Relaxed structures from a DFT study of a Ge dangling bond (backed by two Ge and one O) near the interface of GeO2 on Ge(001)

They can include metastable forms and reference structures, such as a clean host or a free molecule. Learned potentials proposed many of the starting structures, and made any amorphous part.

A periodic cell (Ge124H5O63, net moment 1 μB), relaxed in HSE06:
192
Lattice="11.3532 0 0 0 11.3532 0 0.4811 -0.3806 28.5721" pbc="T T T"
H 4.326 9.318 0.079
O 4.996 4.868 0.152
O 5.805 0.552 0.576
O 8.58 8.252 0.823
O 3.156 2.841 0.863
H 11.156 5.438 1.027
Ge 7.201 1.359 1.329
Ge 2.027 7.437 1.3
Ge 9.765 9.487 1.34
Ge 1.97 1.662 1.47
Ge 4.275 4.042 1.538
Ge 10.186 4.374 1.545
Ge 3.854 9.181 1.511
Ge 7.452 7.129 1.667
Ge 0.194 8.402 2.673
Ge 3.046 11.189 2.734
Ge 8.6 11.198 2.674
Ge 0.176 2.762 2.775
Ge 5.91 2.789 2.841
Ge 2.939 5.646 2.769
Ge 5.732 8.365 2.872
Ge 8.739 5.608 3.036
Ge 10.067 1.275 4.105
Ge 4.486 1.266 4.177
Ge 1.547 4.21 4.212
Ge 1.517 9.885 4.166
Ge 7.182 9.869 4.19
Ge 7.257 4.175 4.323
Ge 4.393 6.92 4.292
Ge 10.214 7.057 4.28
Ge 3.019 2.738 5.546
Ge 8.706 2.702 5.613
Ge 2.958 8.434 5.594
Ge 8.675 8.469 5.581
Ge 0.108 11.265 5.604
Ge 0.197 5.597 5.699
Ge 5.812 5.553 5.72
Ge 5.851 11.267 5.676
Ge 1.568 1.345 6.977
Ge 10.099 4.152 7.043
Ge 7.27 7.037 7.017
Ge 4.396 9.834 7.03
Ge 7.284 1.324 7.071
Ge 4.394 4.113 7.077
Ge 1.603 7.019 7.087
Ge 10.062 9.859 7.057
Ge 2.974 -0.077 8.407
Ge 0.181 2.747 8.445
Ge 8.668 5.598 8.42
Ge 5.84 8.43 8.446
Ge 8.675 -0.085 8.505
Ge 5.846 2.727 8.476
Ge 3.006 5.575 8.489
Ge 0.141 8.427 8.46
Ge 7.262 4.195 9.848
Ge 1.582 9.855 9.843
Ge 4.391 1.312 9.857
Ge 10.125 1.34 9.885
Ge 1.576 4.152 9.901
Ge 4.445 7.002 9.88
Ge 10.071 6.997 9.871
Ge 7.235 9.845 9.9
Ge 8.706 2.809 11.249
Ge 0.191 -0.098 11.283
Ge 5.774 -0.101 11.29
Ge 3.014 2.731 11.313
Ge 5.84 5.567 11.295
Ge 11.492 5.581 11.284
Ge 8.661 8.416 11.304
Ge 3.018 8.453 11.256
Ge 7.206 1.413 12.572
Ge 1.588 7.024 12.632
Ge 1.619 1.279 12.735
Ge 4.421 4.167 12.741
Ge 10.105 4.178 12.749
Ge 7.225 6.993 12.717
Ge 10.122 9.842 12.687
Ge 4.376 9.849 12.768
Ge 8.623 -0.003 13.905
Ge 5.857 2.732 14.14
Ge 11.571 2.721 14.108
Ge 2.962 5.621 14.083
Ge 8.667 5.62 14.141
Ge 5.784 8.392 14.143
Ge 11.584 8.413 14.103
Ge 2.982 -0.112 14.274
Ge 7.297 9.894 15.322
Ge 10.07 1.278 15.392
Ge 1.628 4.164 15.528
Ge 10.17 6.999 15.519
Ge 4.516 1.272 15.633
Ge 7.267 4.184 15.555
Ge 4.283 7.031 15.598
Ge 1.548 9.773 15.724
Ge 9.163 8.966 16.541
Ge 10.89 10.778 16.728
Ge 8.96 2.926 16.794
Ge 3.346 3.041 16.891
Ge 5.64 5.462 16.862
Ge 5.98 11.126 16.915
Ge 11.363 5.374 16.977
O 10.112 4.161 17.286
Ge 2.923 8.347 17.259
O 4.512 4.243 17.491
H 6.858 0.612 17.843
O 6.373 6.425 18.163
O 8.443 8.777 18.159
O 8.465 2.191 18.327
O 10.835 0.109 18.379
O 2.582 2.427 18.363
Ge 4.649 9.699 18.393
O 2.049 7.268 18.462
O 10.655 7.324 19.304
O 3.919 11.045 19.276
O 1.106 9.554 19.525
O 6.733 3.916 19.564
Ge 9.216 8.298 19.636
O 5.503 8.724 19.608
Ge 6.344 7.204 19.725
Ge 0.945 7.829 19.715
Ge 8.232 3.033 19.826
Ge 11.149 10.656 19.884
Ge 2.622 2.954 20.02
O 9.62 4.008 20.198
O 3.829 4.182 20.259
O 1.094 3.709 20.352
O 7.947 7.423 20.421
O 9.796 9.712 20.491
Ge 5.484 4.411 20.702
Ge 3.97 0.225 20.92
O 5.615 6.134 20.911
O 0.358 0.476 21
O 2.918 1.599 21.067
O 8.013 1.917 21.141
O 5.6 0.685 21.337
Ge 10.978 3.826 21.273
O 1.226 7.464 21.399
O 3.504 10.246 21.928
Ge 6.555 1.917 22.102
O 5.849 3.516 22.154
O 10.96 5.285 22.18
O 10.728 2.588 22.456
Ge 11.343 0.975 22.624
O 5.677 8.41 22.585
Ge 0.438 6.673 22.759
O 10.162 -0.113 23.241
Ge 4.435 9.507 23.196
O 10.449 7.501 23.568
O 1.357 0.969 23.702
O 6.968 1.551 23.736
O 3.402 2.894 23.665
O 7.701 6.417 23.689
Ge 6.117 7.174 23.767
O 1.727 6.277 23.869
O 4.675 6.15 23.97
H 3.915 3.596 24.074
O 3.249 8.634 24.128
O 5.063 10.823 24.153
Ge 6.585 0.124 24.648
Ge 2.104 2.25 24.62
Ge 9.235 6.708 24.584
Ge 3.195 6.947 24.556
O 7.951 10.396 24.597
Ge 9.565 -0.289 24.875
O 0.933 3.51 24.881
O 10.022 5.246 25.131
O 6.045 8.226 25.17
O 10.449 9.776 25.628
H 9.568 1.002 25.668
Ge 11.221 4.308 25.989
O 8.73 7.624 25.996
O 2.787 1.558 26.067
O 6.44 0.673 26.298
O 3.079 6.703 26.282
Ge 7.101 8.01 26.522
O 1.68 10.243 26.479
O 10.368 3.021 26.82
Ge 11.538 9.467 26.922
O 0.489 7.76 26.957
Ge 2.661 0.174 27.099
O 0.855 5.118 27.191
O 6.415 6.608 27.285
Ge 1.743 6.626 27.434
O 6.897 9.45 27.485
O 4.205 10.788 27.451
Ge 5.942 10.935 27.552
O 8.098 4.335 27.702
Ge 9.351 3.226 28.239
O 1.802 0.648 28.54
Ge 6.945 5.423 28.455
O 10.843 9.927 28.461
O 8.623 1.654 28.565

A periodic cell (Ge124H5O63, charge -1), relaxed in HSE06:
192
Lattice="11.3532 0 0 0 11.3532 0 0.4811 -0.3806 28.5721" pbc="T T T"
O 5.008 4.848 0.137
H 4.331 9.308 0.068
O 5.814 0.542 0.557
O 3.162 2.83 0.847
O 8.584 8.241 0.81
H 11.161 5.427 1.018
Ge 7.208 1.35 1.316
Ge 2.033 7.429 1.288
Ge 9.769 9.477 1.329
Ge 1.975 1.651 1.456
Ge 4.281 4.03 1.527
Ge 10.193 4.364 1.538
Ge 3.86 9.171 1.5
Ge 7.458 7.119 1.661
Ge 0.197 8.392 2.662
Ge 3.05 11.179 2.724
Ge 8.604 11.189 2.663
Ge 0.183 2.75 2.766
Ge 5.914 2.777 2.83
Ge 2.944 5.635 2.756
Ge 5.737 8.355 2.864
Ge 8.744 5.596 3.029
Ge 10.071 1.263 4.096
Ge 4.49 1.254 4.169
Ge 1.554 4.198 4.202
Ge 1.52 9.874 4.156
Ge 7.187 9.859 4.181
Ge 7.26 4.162 4.314
Ge 4.396 6.908 4.282
Ge 10.219 7.046 4.273
Ge 3.024 2.726 5.54
Ge 8.71 2.689 5.606
Ge 2.961 8.422 5.585
Ge 8.679 8.459 5.575
Ge 0.111 11.253 5.596
Ge 5.815 5.541 5.712
Ge 0.204 5.585 5.691
Ge 5.856 11.256 5.668
Ge 1.57 1.333 6.969
Ge 10.103 4.141 7.032
Ge 7.273 7.024 7.01
Ge 4.4 9.821 7.021
Ge 7.289 1.311 7.066
Ge 4.399 4.101 7.073
Ge 1.61 7.007 7.082
Ge 10.067 9.847 7.053
Ge 2.976 -0.092 8.397
Ge 0.182 2.735 8.438
Ge 8.672 5.584 8.412
Ge 5.841 8.416 8.44
Ge 8.681 -0.097 8.502
Ge 5.852 2.715 8.472
Ge 3.013 5.564 8.489
Ge 0.145 8.413 8.456
Ge 4.39 1.3 9.847
Ge 7.27 4.182 9.845
Ge 1.587 9.841 9.838
Ge 10.129 1.33 9.886
Ge 1.574 4.142 9.895
Ge 4.455 6.988 9.885
Ge 10.074 6.98 9.867
Ge 7.239 9.827 9.893
Ge 0.198 -0.111 11.279
Ge 5.775 -0.116 11.276
Ge 3.011 2.719 11.302
Ge 8.717 2.805 11.253
Ge 5.857 5.554 11.302
Ge 11.492 5.566 11.287
Ge 3.013 8.432 11.256
Ge 8.66 8.394 11.301
Ge 7.201 1.403 12.555
Ge 1.585 7.01 12.643
Ge 1.614 1.277 12.734
Ge 4.41 4.161 12.727
Ge 7.256 6.96 12.741
Ge 10.13 9.816 12.672
Ge 10.11 4.169 12.768
Ge 4.38 9.832 12.756
Ge 8.626 -0.025 13.867
Ge 0.253 2.739 14.126
Ge 5.837 2.721 14.114
Ge 2.931 5.572 14.092
Ge 5.786 8.369 14.13
Ge 11.543 8.365 14.118
Ge 8.73 5.637 14.201
Ge 2.991 -0.117 14.254
Ge 10.071 1.26 15.34
Ge 7.325 9.86 15.291
Ge 7.256 4.161 15.516
Ge 4.505 1.272 15.628
Ge 1.528 4.251 15.607
Ge 4.269 7.01 15.581
Ge 10.309 6.886 15.66
Ge 1.538 9.77 15.675
Ge 9.192 8.899 16.499
Ge 10.876 10.76 16.677
Ge 8.913 2.862 16.753
Ge 3.305 3.068 16.846
Ge 5.639 5.442 16.839
Ge 6.007 11.116 16.865
O 9.995 4.139 17.213
Ge 2.92 8.375 17.223
Ge 11.37 5.285 17.441
O 4.521 4.219 17.477
H 6.876 0.593 17.808
O 8.426 8.829 18.122
O 6.392 6.392 18.15
O 10.861 0.136 18.317
O 8.447 2.119 18.307
O 2.565 2.448 18.347
Ge 4.67 9.699 18.335
O 2.056 7.38 18.498
O 3.958 11.047 19.239
O 10.643 7.462 19.36
O 6.769 3.893 19.553
Ge 9.18 8.409 19.623
O 5.475 8.702 19.572
O 1.107 9.66 19.649
Ge 6.351 7.203 19.692
Ge 0.946 7.928 19.742
Ge 8.26 2.99 19.789
Ge 11.111 10.75 19.86
Ge 2.644 2.945 20.005
O 9.669 3.946 20.149
O 3.863 4.162 20.253
O 1.145 3.708 20.442
O 7.936 7.493 20.408
O 9.721 9.852 20.458
Ge 5.52 4.4 20.678
Ge 3.997 0.211 20.883
O 5.658 6.121 20.898
O 11.598 0.635 20.952
O 2.936 1.574 21.038
O 8.044 1.906 21.139
O 5.622 0.666 21.334
Ge 10.987 3.834 21.279
O 1.247 7.496 21.412
O 3.521 10.238 21.9
Ge 6.579 1.907 22.082
O 5.876 3.506 22.14
O 10.921 5.334 22.122
O 10.716 2.661 22.532
Ge 11.305 1.03 22.617
O 5.683 8.399 22.569
Ge 0.433 6.687 22.736
O 10.153 -0.091 23.234
Ge 4.437 9.496 23.17
O 3.414 2.873 23.64
O 10.451 7.509 23.57
O 1.338 0.979 23.677
O 6.978 1.536 23.722
O 7.702 6.401 23.678
Ge 6.116 7.156 23.744
O 4.67 6.136 23.948
O 1.714 6.265 23.853
H 3.916 3.594 24.031
O 3.249 8.621 24.101
O 5.063 10.8 24.147
Ge 3.187 6.934 24.529
Ge 6.584 0.11 24.629
Ge 2.111 2.243 24.596
Ge 9.238 6.7 24.568
O 7.951 10.381 24.587
Ge 9.559 -0.291 24.865
O 0.97 3.523 24.888
O 10.029 5.237 25.111
O 6.042 8.201 25.154
O 10.453 9.777 25.612
H 9.551 0.993 25.669
O 2.797 1.538 26.036
Ge 11.229 4.305 25.977
O 8.73 7.611 25.984
O 6.439 0.662 26.28
O 3.075 6.694 26.257
Ge 7.1 7.994 26.505
O 1.685 10.232 26.467
O 10.376 3.015 26.803
O 0.492 7.755 26.938
Ge 11.539 9.462 26.908
Ge 2.666 0.166 27.082
O 0.847 5.12 27.188
O 6.417 6.596 27.278
Ge 1.748 6.623 27.421
O 4.208 10.779 27.439
O 6.898 9.438 27.463
Ge 5.946 10.925 27.536
O 8.111 4.33 27.688
Ge 9.362 3.22 28.227
Ge 6.954 5.412 28.449
O 10.844 9.919 28.446
O 1.806 0.648 28.519
O 8.627 1.649 28.549

A periodic cell (Ge248H11O126, charge +1), relaxed in HSE06:
385
Lattice="11.3532 11.3532 0 -11.3532 11.3532 0 0.4811 -0.3806 28.5721" pbc="T T T"
H -7.028 9.312 0.065
H 4.333 9.297 0.064
O -6.341 16.197 0.144
O 4.996 16.204 0.141
O -5.553 11.897 0.568
O 5.81 11.879 0.577
O -2.778 8.24 0.808
O 3.154 14.184 0.846
O -2.761 19.598 0.815
O -8.193 14.187 0.854
H -0.2 5.438 1.016
H -0.187 16.79 1.037
Ge 2.021 7.418 1.291
Ge -1.59 9.476 1.315
Ge -4.157 12.711 1.312
Ge 7.198 12.701 1.325
Ge 2.021 18.78 1.291
Ge -1.577 20.829 1.348
Ge 1.971 13.001 1.449
Ge -1.172 4.373 1.532
Ge -7.498 9.173 1.497
Ge 3.859 9.164 1.494
Ge -9.384 13.012 1.458
Ge -7.076 15.388 1.53
Ge 4.27 15.385 1.525
Ge -1.166 15.722 1.528
Ge -3.903 7.117 1.655
Ge -3.892 18.474 1.654
Ge 0.192 8.39 2.662
Ge -8.306 11.179 2.721
Ge -2.75 11.195 2.652
Ge 3.053 11.173 2.716
Ge 8.606 11.195 2.67
Ge 0.197 19.736 2.683
Ge 0.171 2.759 2.761
Ge 2.936 5.64 2.764
Ge -5.447 14.131 2.836
Ge 0.171 14.101 2.752
Ge 5.903 14.131 2.834
Ge 2.932 16.992 2.76
Ge -5.62 8.363 2.86
Ge 5.739 8.361 2.86
Ge -2.617 5.597 3.027
Ge -2.614 16.945 3.025
Ge 1.517 9.877 4.149
Ge -1.284 12.615 4.087
Ge 10.072 12.622 4.095
Ge 1.542 4.201 4.2
Ge -9.834 9.879 4.159
Ge -4.169 9.869 4.17
Ge 7.183 9.866 4.178
Ge -6.866 12.606 4.168
Ge 4.487 12.603 4.166
Ge 1.539 15.547 4.193
Ge -4.099 4.164 4.311
Ge 4.399 6.914 4.278
Ge -1.142 7.044 4.269
Ge -4.097 15.516 4.313
Ge 4.395 18.267 4.276
Ge -1.142 18.386 4.277
Ge -8.336 14.083 5.537
Ge 3.016 14.08 5.533
Ge -2.642 2.696 5.606
Ge -8.391 8.426 5.588
Ge 2.959 8.426 5.583
Ge -2.68 8.462 5.569
Ge 0.108 11.256 5.593
Ge -2.642 14.042 5.603
Ge -2.681 19.809 5.573
Ge 0.11 22.613 5.598
Ge 0.198 5.592 5.693
Ge -5.498 11.256 5.669
Ge 5.851 11.255 5.672
Ge -5.54 16.9 5.71
Ge 0.199 16.931 5.696
Ge 5.813 16.902 5.707
Ge -1.25 4.146 7.034
Ge -4.083 7.028 7.006
Ge -6.951 9.823 7.023
Ge 4.395 9.823 7.022
Ge -1.292 9.851 7.042
Ge 10.059 9.852 7.041
Ge -9.785 12.692 6.968
Ge 1.567 12.688 6.964
Ge -1.252 15.488 7.037
Ge -4.086 18.379 7.011
Ge 1.605 7.014 7.079
Ge -4.065 12.667 7.06
Ge 7.286 12.67 7.058
Ge -6.96 15.462 7.064
Ge 4.393 15.459 7.059
Ge 1.606 18.36 7.076
Ge 0.184 2.74 8.444
Ge -2.682 5.594 8.415
Ge -5.506 8.421 8.445
Ge 5.838 8.419 8.444
Ge -8.375 11.269 8.399
Ge 2.972 11.268 8.402
Ge 0.182 14.082 8.445
Ge -2.686 16.939 8.414
Ge 0.14 19.772 8.445
Ge 3.005 5.567 8.487
Ge 0.139 8.424 8.454
Ge -2.676 11.256 8.501
Ge 8.676 11.261 8.497
Ge -5.509 14.072 8.464
Ge 5.845 14.075 8.463
Ge 3.011 16.919 8.483
Ge -4.094 4.188 9.834
Ge -9.771 9.844 9.825
Ge 1.579 9.851 9.84
Ge -6.961 12.661 9.848
Ge 4.393 12.659 9.843
Ge -4.099 15.54 9.839
Ge -1.232 1.335 9.877
Ge 1.579 4.146 9.9
Ge -6.901 6.991 9.875
Ge -1.279 6.991 9.865
Ge 4.439 6.997 9.879
Ge -4.113 9.834 9.9
Ge 7.231 9.841 9.89
Ge -1.227 12.676 9.887
Ge 1.58 15.496 9.889
Ge -1.284 18.343 9.855
Ge -2.655 2.804 11.245
Ge -8.333 8.447 11.246
Ge -2.66 14.143 11.242
Ge 0.196 -0.107 11.266
Ge 3.018 2.721 11.315
Ge -5.498 5.565 11.296
Ge 0.139 5.575 11.285
Ge 5.831 5.552 11.296
Ge -2.684 8.408 11.309
Ge 3.008 8.448 11.263
Ge 8.659 8.409 11.292
Ge -5.577 11.248 11.285
Ge 0.187 11.24 11.3
Ge 5.775 11.252 11.287
Ge 3.02 14.079 11.304
Ge 0.142 16.931 11.27
Ge 1.586 7.014 12.637
Ge -4.147 12.75 12.578
Ge 7.206 12.76 12.573
Ge 1.593 18.367 12.617
Ge 1.622 1.258 12.721
Ge -1.253 4.17 12.743
Ge 4.423 4.154 12.749
Ge -4.109 6.982 12.726
Ge 7.205 7.004 12.703
Ge -1.223 9.816 12.71
Ge 10.12 9.838 12.662
Ge 1.636 12.626 12.729
Ge -1.252 15.526 12.723
Ge 4.436 15.504 12.724
Ge -6.976 9.841 12.76
Ge 4.37 9.854 12.764
Ge -2.732 11.335 13.914
Ge 8.631 11.342 13.898
Ge 0.218 2.696 14.084
Ge 2.956 5.61 14.091
Ge -5.56 8.388 14.136
Ge 0.236 8.385 14.136
Ge -5.496 14.063 14.149
Ge 0.2 14.061 14.095
Ge 5.862 14.085 14.148
Ge -2.726 16.937 14.113
Ge 2.996 16.986 14.064
Ge 0.248 19.782 14.075
Ge -2.675 5.612 14.162
Ge 5.761 8.384 14.152
Ge -8.368 11.233 14.271
Ge 2.983 11.245 14.291
Ge -4.061 9.883 15.337
Ge 7.27 9.909 15.303
Ge -1.282 12.623 15.399
Ge 10.067 12.627 15.389
Ge -1.296 18.464 15.438
Ge 1.61 4.133 15.497
Ge 1.724 15.456 15.488
Ge -4.086 4.173 15.566
Ge -1.181 6.977 15.565
Ge 4.251 7.04 15.617
Ge -6.842 12.611 15.642
Ge 4.53 12.624 15.644
Ge -4.108 15.537 15.571
Ge 4.304 18.381 15.596
Ge 1.547 9.782 15.73
Ge 1.55 21.115 15.721
Ge -2.201 8.956 16.574
Ge 9.127 9.045 16.574
Ge -0.103 16.665 16.557
Ge -0.465 10.774 16.743
Ge 10.914 10.803 16.744
Ge -2.409 2.9 16.803
Ge -2.404 14.271 16.795
Ge 3.329 3.03 16.891
Ge -0.012 5.28 16.901
Ge 5.614 5.471 16.874
Ge -5.398 11.097 16.931
Ge 6.008 11.147 16.931
Ge 5.657 16.819 16.883
Ge 3.387 14.373 16.967
Ge 2.897 19.648 17.243
O -1.262 4.112 17.329
Ge 2.937 8.405 17.29
O -1.201 15.532 17.26
O 4.491 4.24 17.482
O 4.504 15.625 17.53
H 6.914 11.997 17.822
H -4.533 11.927 17.881
H 0.594 5.644 18.235
O -4.955 6.431 18.172
O 6.36 6.411 18.177
O 8.424 8.747 18.17
O -2.94 8.811 18.184
O -2.872 13.546 18.326
O 8.462 13.524 18.342
O 2.59 2.404 18.366
Ge -6.747 9.668 18.402
Ge 4.692 9.718 18.412
O -0.497 11.476 18.378
O 10.856 11.456 18.405
O 2.548 13.809 18.404
O 1.973 18.504 18.36
O 2.072 7.428 18.559
O -0.716 18.591 19.221
O -7.474 11.019 19.277
O 3.954 11.064 19.285
O -0.691 7.48 19.353
O 1.104 20.817 19.384
O -5.879 8.709 19.615
O 5.529 8.723 19.62
O -4.615 15.256 19.566
O 6.741 15.262 19.572
Ge -2.124 19.585 19.624
Ge -5.003 7.21 19.739
Ge 6.343 7.189 19.743
Ge -2.165 8.388 19.68
Ge 0.921 19.102 19.651
Ge 0.949 7.948 19.81
O 1.105 9.681 19.757
Ge -3.121 14.372 19.837
Ge 8.241 14.378 19.841
Ge -0.261 10.755 19.94
Ge -0.152 21.938 19.869
Ge 2.634 2.942 20.021
Ge 2.606 14.302 20.078
O -1.732 4.006 20.224
O 3.837 4.177 20.243
O -1.713 15.325 20.166
O 1.098 3.679 20.338
O 3.847 15.497 20.292
O 7.958 7.378 20.422
O -3.413 7.467 20.449
O 1.109 15.102 20.434
O 9.858 9.625 20.476
O -1.645 9.836 20.512
Ge -5.866 15.746 20.709
Ge 5.501 15.759 20.718
O -5.736 6.13 20.909
O 5.618 6.116 20.926
Ge -7.384 11.558 20.921
Ge 3.967 11.574 20.94
O 0.486 0.324 21.022
O 0.174 12.037 20.993
O 2.86 12.906 21.077
O -8.405 12.954 21.078
O -3.331 13.25 21.144
O 8.01 13.258 21.15
Ge -0.36 3.786 21.277
O -5.743 12.009 21.307
O 5.582 12.074 21.349
Ge -0.396 15.216 21.302
O 1.239 7.431 21.445
O 1.201 18.837 21.351
O -7.852 10.227 21.927
O 3.519 10.223 21.926
Ge -4.797 13.235 22.096
Ge 6.561 13.281 22.123
O -5.502 14.836 22.15
O -0.473 16.736 22.098
O -0.348 5.209 22.238
O 5.88 14.89 22.18
O -0.616 2.481 22.383
Ge 0.06 0.9 22.609
O -5.683 8.392 22.583
O 5.686 8.393 22.58
O -0.649 14.065 22.571
Ge -0.092 12.421 22.67
Ge 0.423 18.059 22.735
Ge 0.445 6.63 22.792
Ge -6.926 9.485 23.198
Ge 4.448 9.489 23.2
O 10.244 11.158 23.236
O -1.265 11.32 23.272
O -0.916 7.462 23.56
O 3.413 14.2 23.641
O -0.891 18.889 23.584
O 1.425 0.956 23.684
O 3.4 2.946 23.665
O -3.663 6.395 23.692
O 1.304 12.342 23.708
O -4.383 12.868 23.727
O -3.636 17.765 23.678
Ge -5.246 7.152 23.764
Ge 6.131 7.162 23.766
O 6.967 12.911 23.755
O 1.726 17.616 23.803
O 1.73 6.258 23.913
O 4.691 6.138 23.981
H 3.932 14.909 24.032
O 4.665 17.48 23.952
H 3.939 3.611 24.103
O -8.114 8.612 24.126
O 3.263 8.618 24.131
O -6.299 10.807 24.145
O 5.071 10.814 24.145
O 7.963 10.398 24.55
Ge 3.183 18.272 24.534
Ge 2.118 2.26 24.612
Ge -2.13 6.688 24.588
Ge 3.21 6.933 24.57
O -3.415 10.363 24.63
Ge 6.592 11.467 24.645
Ge 2.115 13.591 24.619
Ge -2.104 18.059 24.576
Ge -4.777 11.451 24.651
O 0.886 3.466 24.848
Ge 9.574 11.062 24.849
Ge -1.807 11.045 24.913
O 1.009 14.898 24.919
O -1.299 16.589 25.078
O -1.347 5.231 25.15
O -5.328 8.205 25.165
O 6.068 8.224 25.162
O -0.862 9.75 25.575
H 9.571 12.388 25.585
O 10.382 9.786 25.696
H -1.814 12.297 25.766
Ge -0.136 4.284 25.98
O -2.634 7.625 25.989
O 2.806 12.864 26.042
Ge -0.125 15.661 25.981
O -2.615 18.938 26.007
O -8.543 12.941 26.064
O 3.099 6.701 26.298
O -4.934 12.02 26.293
O 6.459 12.002 26.3
O 3.058 18.001 26.254
O -9.703 10.3 26.431
Ge -4.264 8.003 26.515
Ge 7.112 7.993 26.521
O 1.703 10.189 26.485
O -0.986 3.001 26.82
O -0.986 14.366 26.791
O 0.481 7.721 26.948
Ge 0.191 9.431 26.9
O 0.519 19.137 26.917
Ge 0.19 20.839 26.925
Ge -8.695 11.547 27.082
Ge 2.673 11.491 27.087
O 0.881 5.08 27.167
O 0.802 16.491 27.215
O -4.947 6.6 27.281
O 6.404 6.6 27.281
Ge 1.746 6.598 27.427
O -7.166 10.78 27.444
O 4.219 10.763 27.445
Ge 1.734 17.977 27.423
O -4.47 9.444 27.476
O 6.918 9.433 27.485
Ge -5.427 10.927 27.547
Ge 5.955 10.912 27.551
O -3.258 4.324 27.687
O -3.243 15.694 27.675
Ge -2.009 3.216 28.23
Ge -1.998 14.578 28.215
Ge -4.412 5.41 28.443
O -0.526 9.905 28.425
Ge -4.403 16.767 28.441
O -9.553 12.01 28.526
O 1.809 11.981 28.52
O -2.74 13.013 28.549
O -0.451 21.269 28.494
O 8.615 13 28.562
